Computed properties of Ti2TaW5 (C2/m)

This crystal was derived from TiW3 (Immm; itself a constructed crystal) by replacing 16.7% of the W by Ta in an ordered pattern.

How was it computed?
Structure relaxed by PBEsol in our DFT code. Relaxed separately: the machine-learned potential SevenNet-l3i5.

Computing times, on virtual CPUs of a shared Intel Xeon server
Method | k-points | One run
PBEsol (our DFT code) | 8×8×7 | 1.8 min on 1 CPU
r2SCAN (our DFT code) | 8×8×7 | 75 s on 1 CPU
RPA@r2SCAN (VASP) | n/a | not given
SevenNet-l3i5 | n/a | under 1 s on 1 CPU
One run is the wall time to compute the 8-atom cell from scratch, at fixed geometry with those k-points, plus any analysis of its bands, orbitals and charges, which differs between methods. The RPA's time for a cell covers about twenty starts of its program, on the primitive cell and several k-meshes, which count as one run.

The density of states is a broadened average over interpolated bands, and can be 20% or more from the value at the Fermi level itself.

Where are the atoms?
The crystal is monoclinic (C2/m). Its primitive cell in fractional coordinates:
a, b, c = 5.245, 5.245, 5.483 Å; α, β, γ = 100.21°, 79.79°, 62.99°
Ti 0 0 0
Ti 0.5 0.5 0.5
Ta 0 0 0.5
W 0.5 0.5 0
W 0.9945 0.498 0.7507
W 0.498 0.9945 0.2493
W 0.502 0.0055 0.7507
W 0.0055 0.502 0.2493

What does the calculation predict?
Property | PBEsol | SevenNet-l3i5
Formation energy (eV/atom) | −0.055 | −0.089
Volume per atom (Å³) | 15.80 | 16.29
Bulk modulus (GPa) | 247 | 217
Density of states within 0.4 eV of E_F (states/eV per atom) | 0.88 | n/a
Shear modulus (GPa) | 80 | 53
Debye temperature from elasticity (K) | 300 | 248

It has no band gap in PBEsol, and the states at the Fermi level are mainly W d and Ti d. The force field EAM disagrees on the shear modulus, giving 109 GPa.

What is known of its stability?
At 0 K, PBEsol finds no imaginary vibration at the zone centre. Its PBEsol energy of mixing from TiW3 and TiTa3 in the Immm structure is +7 meV/atom. The RPA's numerical error is about 5 meV per atom in a crystal with a clear gap and 15 in one without, or at times three times that, so it doesn't resolve smaller differences. Between two structures, the frozen 4f shell of Ta or W can add up to 5 meV per atom for each 1% by which their volumes differ. In RPA@r2SCAN (VASP), at the PBEsol geometry and so with some strain energy, this crystal's formation energy from the elements is −0.008 eV/atom, and its energy of mixing from TiW3 and TiTa3 in the Immm structure is 10.7 meV/atom.